Relaxed crystal structures

CrVN2 (P63/mmc), relaxed in r2SCAN:
{"group": "P6_3/mmc", "cell": {"a": 2.829, "c": 10.036}, "sites": [["Cr", "2a", 0, 0, 0], ["V", "2d", "1/3", "2/3", 0.75], ["N", "4f", "1/3", "2/3", 0.1234]]}
